Relaxed structures: P63/mmc V2AlC(0001) on Fm-3m Al(111)

1 cell of V2AlC(0001) on 1 of Al(111), with [1-210] along [10-1]; the film is strained by −2.3% and −2.3% in the plane and +1.3% along its normal. The learned potential PET-MAD placed the film on the substrate, for up to three pairs of terminations. DFT then relaxed up to 6 Å on each side of the interface, with the rest of the substrate held and the rest of the film rigid, and the same atoms of each slab alone.

The strained slab of P63/mmc V2AlC(0001) alone (2 Al, 2 C and 4 V atoms), relaxed in r2SCAN+rVV10:
8
Lattice="2.8127 0 0 -1.4063 2.4359 0 0 0 25.6" pbc="T T F"
V 1.404 0.805 7.245
C -0.003 1.618 8.329
V 1.403 2.43 9.497
Al 1.403 0.805 11.679
V 1.401 2.431 13.844
C -0.006 1.619 15.001
V 1.402 0.807 16.144
Al 1.401 2.432 18.354
